Relaxed surfaces of Li9Ti20N30 (C2)

Miller indices refer to the conventional cell with roughly a = 20.8 Å, b = 9.1 Å, c = 6.0 Å, beta = 98.2°. A slab's termination, or an adsorbate's site, needn't be the most stable one. Unless it was free, the lattice is the bulk crystal's, which may come from another functional.

A (100) slab (18 Li, 60 N and 40 Ti atoms), relaxed in r2SCAN with the first 48 atoms held:
118
Lattice="9.0504 0 0 0 11.912 0 0 0 25.0794" pbc="T T F"
N 0.004 2.986 11.339
N 6.195 3 11.336
Ti 1.432 4.459 11.337
Ti 7.549 4.465 11.284
N 6.195 5.936 11.31
N 0.004 8.942 11.339
N 6.195 8.956 11.336
Ti 1.432 10.415 11.337
Ti 7.549 10.421 11.284
N 6.195 11.892 11.31
N 2.862 0.011 11.355
Ti 1.459 1.5 11.392
Li 4.556 1.501 11.37
Ti 7.556 1.488 11.366
N 2.838 2.972 11.394
Li 4.565 4.462 11.355
N 9.048 5.946 11.361
N 2.862 5.967 11.355
Ti 7.556 7.444 11.366
Ti 1.459 7.456 11.392
Li 4.556 7.457 11.37
N 2.838 8.928 11.394
Li 4.565 10.418 11.355
N 9.048 11.902 11.361
N 7.337 1.488 13.284
N 7.337 7.444 13.284
N 1.64 1.486 13.431
Ti 3.053 3.02 13.384
N 1.716 4.475 13.441
N 4.498 4.475 13.38
Ti 3.051 5.919 13.4
N 1.64 7.442 13.431
Ti 3.053 8.976 13.384
N 1.716 10.431 13.441
N 4.498 10.431 13.38
Ti 3.051 11.875 13.4
Ti 6.08 0.003 13.504
Li 8.992 0.057 13.463
N 4.542 1.492 13.493
Li 8.992 2.922 13.465
Ti 6.091 2.965 13.471
N 7.389 4.467 13.49
Ti 6.08 5.959 13.504
Li 8.992 6.013 13.463
N 4.542 7.448 13.493
Ti 6.091 8.921 13.471
Li 8.992 8.878 13.465
N 7.389 10.422 13.49
N 1.77 7.965 8.117
Li 0.016 0.048 9.233
N 4.505 1.517 9.247
Li 0 2.956 9.217
N 4.498 4.494 9.244
Li 8.937 5.863 9.227
N 4.458 7.437 9.23
N 1.45 7.453 9.171
Li 8.814 9.065 9.163
N 4.489 10.422 9.218
N 1.717 1.504 9.339
N 7.285 1.493 9.266
N 1.74 4.486 9.344
N 7.307 4.469 9.32
N 7.272 7.465 9.258
N 7.292 10.418 9.32
Ti 6.006 0.012 9.409
Ti 3.001 2.92 9.448
Ti 6.028 2.929 9.411
Ti 3.185 5.808 9.435
Ti 6.053 5.984 9.399
Ti 5.996 8.924 9.412
Ti 3.078 9.006 9.377
N 1.714 10.454 9.368
Ti 3.011 0.005 9.452
Li 4.507 4.429 15.446
Li 4.508 10.461 15.445
N 6.034 0.028 15.529
N 2.987 0.061 15.512
Ti 1.263 1.487 15.506
Ti 4.647 1.504 15.48
N 2.99 2.921 15.512
N 6.028 2.949 15.532
N 0.094 3.096 15.533
Ti 1.462 4.457 15.484
Ti 7.69 4.476 15.544
N 0.095 5.846 15.545
N 5.957 5.934 15.531
N 2.978 6.033 15.533
Ti 1.265 7.446 15.513
Ti 4.604 7.458 15.491
N 2.983 8.861 15.545
N 0.096 9.042 15.542
N 5.958 8.955 15.536
Ti 1.46 10.43 15.482
Ti 7.682 10.413 15.544
N 0.095 11.795 15.536
Ti 3 0.021 17.413
Ti 3 2.957 17.414
Ti 5.834 5.734 17.426
Ti 5.836 9.159 17.429
Ti 6.128 0.079 17.47
N 1.695 1.49 17.532
N 4.532 1.49 17.527
Ti 6.13 2.903 17.472
N 1.768 4.466 17.546
N 7.342 4.55 17.541
Ti 2.953 5.942 17.45
Ti 2.954 8.953 17.454
N 7.342 10.341 17.543
N 1.765 10.428 17.548
Li 0.175 5.733 17.614
N 1.692 7.443 17.587
N 4.679 7.446 17.619
Li 0.174 9.159 17.613
Li 9.011 0.097 17.657
Li 9.011 2.876 17.657
N 4.519 4.459 17.706
N 4.518 10.434 17.705
N 7.254 1.49 17.943

A (100) slab with Cl added as an adsorbate (1 Cl, 18 Li, 60 N and 40 Ti atoms), relaxed in r2SCAN with the first 73 atoms held:
119
Lattice="9.0504 0 0 0 11.912 0 0 0 25.0794" pbc="T T F"
N 1.77 7.965 6.867
N 1.45 7.453 7.921
Li 8.814 9.065 7.913
Li 0.016 0.048 7.983
N 4.505 1.517 7.997
N 7.285 1.493 8.016
Li 0 2.956 7.967
N 4.498 4.494 7.994
Li 8.937 5.863 7.977
N 4.458 7.437 7.98
N 7.272 7.465 8.008
N 4.489 10.422 7.968
N 1.717 1.504 8.089
N 1.74 4.486 8.094
N 7.307 4.469 8.07
Ti 6.053 5.984 8.149
Ti 3.078 9.006 8.127
N 7.292 10.418 8.07
N 1.714 10.454 8.118
Ti 3.011 0.005 8.202
Ti 6.006 0.012 8.159
Ti 3.001 2.92 8.198
Ti 6.028 2.929 8.161
Ti 3.185 5.808 8.185
Ti 5.996 8.924 8.162
Ti 7.549 4.465 10.034
Ti 7.549 10.421 10.034
N 2.862 0.011 10.105
Ti 1.459 1.5 10.142
Li 4.556 1.501 10.12
Ti 7.556 1.488 10.116
N 0.004 2.986 10.089
N 2.838 2.972 10.144
N 6.195 3 10.086
Ti 1.432 4.459 10.087
Li 4.565 4.462 10.105
N 6.195 5.936 10.06
N 9.048 5.946 10.111
N 2.862 5.967 10.105
Ti 7.556 7.444 10.116
Ti 1.459 7.456 10.142
Li 4.556 7.457 10.12
N 0.004 8.942 10.089
N 2.838 8.928 10.144
N 6.195 8.956 10.086
Ti 1.432 10.415 10.087
Li 4.565 10.418 10.105
N 6.195 11.892 10.06
N 9.048 11.902 10.111
N 7.337 1.488 12.034
N 7.337 7.444 12.034
Ti 3.053 3.02 12.134
N 4.498 4.475 12.13
Ti 3.051 5.919 12.15
Ti 3.053 8.976 12.134
N 4.498 10.431 12.13
Ti 3.051 11.875 12.15
Li 8.992 0.057 12.213
N 1.64 1.486 12.181
N 4.542 1.492 12.243
Li 8.992 2.922 12.215
Ti 6.091 2.965 12.221
N 1.716 4.475 12.191
N 7.389 4.467 12.24
Li 8.992 6.013 12.213
N 1.64 7.442 12.181
N 4.542 7.448 12.243
Ti 6.091 8.921 12.221
Li 8.992 8.878 12.215
N 1.716 10.431 12.191
N 7.389 10.422 12.24
Ti 6.08 0.003 12.254
Ti 6.08 5.959 12.254
Ti 4.641 1.503 14.234
Li 4.52 4.447 14.211
Li 4.52 10.445 14.21
N 6.015 0.033 14.265
N 2.987 0.056 14.266
Ti 1.256 1.487 14.268
N 2.989 2.926 14.267
N 6.012 2.946 14.267
N 0.098 3.09 14.277
Ti 1.458 4.462 14.253
Ti 7.689 4.473 14.3
N 0.093 5.848 14.293
N 5.981 5.948 14.296
N 2.978 6.022 14.265
Ti 1.259 7.446 14.271
Ti 4.635 7.462 14.265
N 2.985 8.874 14.279
N 5.983 8.942 14.303
N 0.094 9.041 14.29
Ti 1.459 10.426 14.251
Ti 7.687 10.412 14.301
N 0.099 11.801 14.28
Ti 2.996 0.009 16.172
Ti 6.116 0.072 16.22
Ti 6.117 2.911 16.221
Ti 2.996 2.972 16.172
N 7.348 4.482 16.237
Ti 5.904 5.771 16.228
Ti 2.975 5.96 16.181
Ti 2.976 8.936 16.186
Ti 5.907 9.124 16.233
N 7.348 10.411 16.24
N 1.702 1.49 16.286
N 4.519 1.491 16.252
N 1.768 4.468 16.284
N 1.703 7.443 16.304
N 4.558 7.445 16.269
N 1.767 10.426 16.287
Li 8.995 0.083 16.41
Li 8.993 2.89 16.41
Li 0.126 5.829 16.418
Li 0.126 9.061 16.42
N 4.555 4.489 16.498
N 4.555 10.405 16.501
N 7.227 1.49 16.705
Cl 7.337 7.445 17.57

A (100) slab (18 Li, 60 N and 40 Ti atoms), relaxed in HSE06+D4 with the first 73 atoms held:
118
Lattice="9.0504 0 0 0 11.912 0 0 0 25.0794" pbc="T T F"
N 1.77 7.965 6.867
N 1.45 7.453 7.921
Li 8.814 9.065 7.913
Li 0.016 0.048 7.983
N 4.505 1.517 7.997
N 7.285 1.493 8.016
Li 0 2.956 7.967
N 4.498 4.494 7.994
Li 8.937 5.863 7.977
N 4.458 7.437 7.98
N 7.272 7.465 8.008
N 4.489 10.422 7.968
N 1.717 1.504 8.089
N 1.74 4.486 8.094
N 7.307 4.469 8.07
Ti 6.053 5.984 8.149
Ti 3.078 9.006 8.127
N 7.292 10.418 8.07
N 1.714 10.454 8.118
Ti 3.011 0.005 8.202
Ti 6.006 0.012 8.159
Ti 3.001 2.92 8.198
Ti 6.028 2.929 8.161
Ti 3.185 5.808 8.185
Ti 5.996 8.924 8.162
Ti 7.549 4.465 10.034
Ti 7.549 10.421 10.034
N 2.862 0.011 10.105
Ti 1.459 1.5 10.142
Li 4.556 1.501 10.12
Ti 7.556 1.488 10.116
N 0.004 2.986 10.089
N 2.838 2.972 10.144
N 6.195 3 10.086
Ti 1.432 4.459 10.087
Li 4.565 4.462 10.105
N 6.195 5.936 10.06
N 9.048 5.946 10.111
N 2.862 5.967 10.105
Ti 7.556 7.444 10.116
Ti 1.459 7.456 10.142
Li 4.556 7.457 10.12
N 0.004 8.942 10.089
N 2.838 8.928 10.144
N 6.195 8.956 10.086
Ti 1.432 10.415 10.087
Li 4.565 10.418 10.105
N 6.195 11.892 10.06
N 9.048 11.902 10.111
N 7.337 1.488 12.034
N 7.337 7.444 12.034
Ti 3.053 3.02 12.134
N 4.498 4.475 12.13
Ti 3.051 5.919 12.15
Ti 3.053 8.976 12.134
N 4.498 10.431 12.13
Ti 3.051 11.875 12.15
Li 8.992 0.057 12.213
N 1.64 1.486 12.181
N 4.542 1.492 12.243
Li 8.992 2.922 12.215
Ti 6.091 2.965 12.221
N 1.716 4.475 12.191
N 7.389 4.467 12.24
Li 8.992 6.013 12.213
N 1.64 7.442 12.181
N 4.542 7.448 12.243
Ti 6.091 8.921 12.221
Li 8.992 8.878 12.215
N 1.716 10.431 12.191
N 7.389 10.422 12.24
Ti 6.08 0.003 12.254
Ti 6.08 5.959 12.254
N 6.026 0.033 14.241
N 2.981 0.067 14.223
Ti 1.269 1.486 14.215
Ti 4.64 1.508 14.195
N 2.985 2.915 14.223
N 6.016 2.94 14.243
Li 4.513 4.423 14.159
Ti 1.466 4.455 14.197
N 5.948 5.939 14.243
N 2.975 6.038 14.239
Ti 1.266 7.447 14.231
Ti 4.603 7.456 14.209
N 5.949 8.952 14.245
Ti 1.457 10.429 14.196
Li 4.512 10.466 14.159
N 0.102 3.105 14.254
Ti 7.716 4.473 14.257
N 0.105 5.834 14.267
N 2.977 8.856 14.25
N 0.106 9.052 14.263
Ti 7.698 10.423 14.258
N 0.103 11.788 14.256
Ti 2.999 0.023 16.106
Ti 3 2.955 16.107
Ti 5.829 5.722 16.115
Ti 2.961 5.939 16.14
Ti 2.959 8.956 16.143
Ti 5.829 9.17 16.115
Ti 6.117 0.084 16.159
N 1.708 1.489 16.223
N 4.524 1.487 16.223
Ti 6.124 2.9 16.161
N 1.795 4.471 16.24
N 7.323 4.541 16.228
N 7.322 10.348 16.229
N 1.788 10.424 16.24
Li 8.992 0.128 16.336
Li 8.993 2.843 16.334
Li 0.189 5.706 16.309
N 1.718 7.444 16.274
N 4.69 7.446 16.306
Li 0.182 9.186 16.307
N 4.52 4.46 16.384
N 4.516 10.431 16.382
N 7.236 1.49 16.614

A (100) slab with Cl added as an adsorbate (1 Cl, 18 Li, 60 N and 40 Ti atoms), relaxed in HSE06+D4 with the first 73 atoms held:
119
Lattice="9.0504 0 0 0 11.912 0 0 0 25.0794" pbc="T T F"
N 1.77 7.965 6.867
N 1.45 7.453 7.921
Li 8.814 9.065 7.913
Li 0.016 0.048 7.983
N 4.505 1.517 7.997
N 7.285 1.493 8.016
Li 0 2.956 7.967
N 4.498 4.494 7.994
Li 8.937 5.863 7.977
N 4.458 7.437 7.98
N 7.272 7.465 8.008
N 4.489 10.422 7.968
N 1.717 1.504 8.089
N 1.74 4.486 8.094
N 7.307 4.469 8.07
Ti 6.053 5.984 8.149
Ti 3.078 9.006 8.127
N 7.292 10.418 8.07
N 1.714 10.454 8.118
Ti 3.011 0.005 8.202
Ti 6.006 0.012 8.159
Ti 3.001 2.92 8.198
Ti 6.028 2.929 8.161
Ti 3.185 5.808 8.185
Ti 5.996 8.924 8.162
Ti 7.549 4.465 10.034
Ti 7.549 10.421 10.034
N 2.862 0.011 10.105
Ti 1.459 1.5 10.142
Li 4.556 1.501 10.12
Ti 7.556 1.488 10.116
N 0.004 2.986 10.089
N 2.838 2.972 10.144
N 6.195 3 10.086
Ti 1.432 4.459 10.087
Li 4.565 4.462 10.105
N 6.195 5.936 10.06
N 9.048 5.946 10.111
N 2.862 5.967 10.105
Ti 7.556 7.444 10.116
Ti 1.459 7.456 10.142
Li 4.556 7.457 10.12
N 0.004 8.942 10.089
N 2.838 8.928 10.144
N 6.195 8.956 10.086
Ti 1.432 10.415 10.087
Li 4.565 10.418 10.105
N 6.195 11.892 10.06
N 9.048 11.902 10.111
N 7.337 1.488 12.034
N 7.337 7.444 12.034
Ti 3.053 3.02 12.134
N 4.498 4.475 12.13
Ti 3.051 5.919 12.15
Ti 3.053 8.976 12.134
N 4.498 10.431 12.13
Ti 3.051 11.875 12.15
Li 8.992 0.057 12.213
N 1.64 1.486 12.181
N 4.542 1.492 12.243
Li 8.992 2.922 12.215
Ti 6.091 2.965 12.221
N 1.716 4.475 12.191
N 7.389 4.467 12.24
Li 8.992 6.013 12.213
N 1.64 7.442 12.181
N 4.542 7.448 12.243
Ti 6.091 8.921 12.221
Li 8.992 8.878 12.215
N 1.716 10.431 12.191
N 7.389 10.422 12.24
Ti 6.08 0.003 12.254
Ti 6.08 5.959 12.254
N 6.001 0.041 14.226
N 2.979 0.061 14.225
Ti 1.257 1.487 14.229
Ti 4.636 1.504 14.199
N 2.983 2.921 14.226
N 5.996 2.937 14.227
N 0.105 3.099 14.247
Li 4.524 4.442 14.175
Ti 1.46 4.461 14.215
N 2.973 6.029 14.224
Ti 1.259 7.445 14.238
Ti 4.634 7.461 14.231
N 2.979 8.867 14.235
Ti 1.46 10.427 14.214
Li 4.525 10.448 14.175
N 0.106 11.791 14.25
Ti 7.714 4.473 14.262
N 0.103 5.837 14.265
N 5.972 5.953 14.257
N 5.974 8.937 14.262
N 0.103 9.051 14.262
Ti 7.711 10.413 14.263
Ti 2.995 0.009 16.113
Ti 2.995 2.971 16.114
Ti 2.981 5.962 16.12
Ti 2.982 8.935 16.125
Ti 6.11 0.076 16.157
N 1.716 1.49 16.223
N 4.513 1.49 16.198
Ti 6.111 2.907 16.157
N 1.795 4.471 16.228
N 7.328 4.475 16.177
Ti 5.899 5.757 16.162
N 1.719 7.443 16.238
N 4.553 7.445 16.212
Ti 5.901 9.137 16.165
N 1.793 10.423 16.231
N 7.328 10.418 16.179
Li 8.974 0.096 16.339
Li 8.972 2.875 16.339
N 4.556 4.489 16.421
Li 0.151 5.816 16.355
Li 0.15 9.072 16.355
N 4.554 10.404 16.422
N 7.212 1.49 16.619
Cl 7.343 7.446 17.459
